Relaxed surfaces of CaC3Ti6O6 (P-31m)

Miller indices refer to the conventional cell with roughly a = 5.3 Å, c = 7.5 Å. A slab's termination, or an adsorbate's site, needn't be the most stable one. Unless it was free, the lattice is the bulk crystal's, which may come from another functional.

A (0001) slab (12 C, 4 Ca, 24 O and 24 Ti atoms), relaxed in r2SCAN:
64
Lattice="5.1753 0 0 0 8.9639 0 0 0 31.1792" pbc="T T F"
Ca 0.001 0 7.828
O 1.683 0 9.169
O 4.333 1.443 9.175
O 4.333 7.521 9.175
O 1.724 2.967 9.27
O 4.323 4.482 9.264
O 1.724 5.997 9.27
Ti 3.447 3.005 10.246
Ti 0.878 4.482 10.214
Ti 3.447 5.959 10.246
Ti 3.416 0 10.363
Ti 0.875 1.522 10.354
Ti 0.875 7.441 10.354
C 5.171 2.992 11.543
C 2.592 4.482 11.519
C 5.171 5.972 11.543
C 5.172 0 11.566
C 2.593 1.499 11.559
C 2.593 7.464 11.559
Ti 1.715 0 12.817
Ti 4.293 1.507 12.807
Ti 1.731 2.977 12.786
Ti 4.353 4.482 12.78
Ti 1.731 5.987 12.786
Ti 4.293 7.457 12.807
O 3.504 0 13.887
O 0.836 1.459 13.89
O 3.427 3.042 13.871
O 0.91 4.482 13.872
O 3.427 5.922 13.871
O 0.836 7.505 13.89
Ca 0.003 0 15.606
Ca 2.585 4.482 15.573
O 1.677 0 17.307
O 4.336 1.44 17.308
O 1.751 3.023 17.289
O 4.259 4.482 17.292
O 1.751 5.941 17.289
O 4.336 7.524 17.308
Ti 3.41 0 18.4
Ti 0.857 1.505 18.393
Ti 3.47 2.975 18.373
Ti 0.872 4.482 18.362
Ti 3.47 5.989 18.373
Ti 0.857 7.459 18.393
C 2.592 1.49 19.636
C 5.17 2.983 19.62
C 2.591 4.482 19.614
C 5.17 5.981 19.62
C 2.592 7.473 19.636
C 5.171 0 19.66
Ti 1.713 2.959 20.825
Ti 4.347 4.482 20.816
Ti 1.713 6.004 20.825
Ti 4.316 1.477 20.933
Ti 4.316 7.487 20.933
Ti 1.71 0 20.965
O 3.44 0 21.916
O 0.864 1.515 21.909
O 0.864 7.449 21.909
O 3.43 3.039 22.004
O 0.905 4.482 22.01
O 3.43 5.925 22.004
Ca 2.586 4.482 23.352

A (0001) slab (6 C, 2 Ca, 12 O and 12 Ti atoms), relaxed in r2SCAN with the first 10 atoms held:
32
Lattice="5.1753 0 0 -2.5877 4.482 0 0 0 29.4718" pbc="T T F"
O 3.501 0 12.175
O 0.837 1.45 12.175
O -1.75 3.032 12.175
Ca 0 0 13.882
O 1.674 0 15.59
O -0.837 1.45 15.59
O 1.75 3.032 15.59
Ti 3.437 0 16.674
Ti 0.869 1.506 16.674
Ti -1.718 2.976 16.674
O 1.726 0 7.617
O -0.863 1.495 7.617
O 1.725 2.987 7.617
Ti 3.456 0 8.538
Ti 0.86 1.489 8.538
Ti -1.728 2.993 8.538
C 0 0 9.852
C 2.588 1.494 9.86
C 0 2.988 9.86
Ti 1.741 0 11.095
Ti -0.87 1.508 11.095
Ti 1.717 2.974 11.095
C 0 0 17.927
C 2.588 1.494 17.923
C 0 2.988 17.923
Ti 1.747 0 19.143
Ti -0.874 1.513 19.143
Ti 1.714 2.969 19.143
O 3.501 0 20.305
O 0.837 1.45 20.305
O -1.75 3.032 20.305
Ca 0 0 21.739
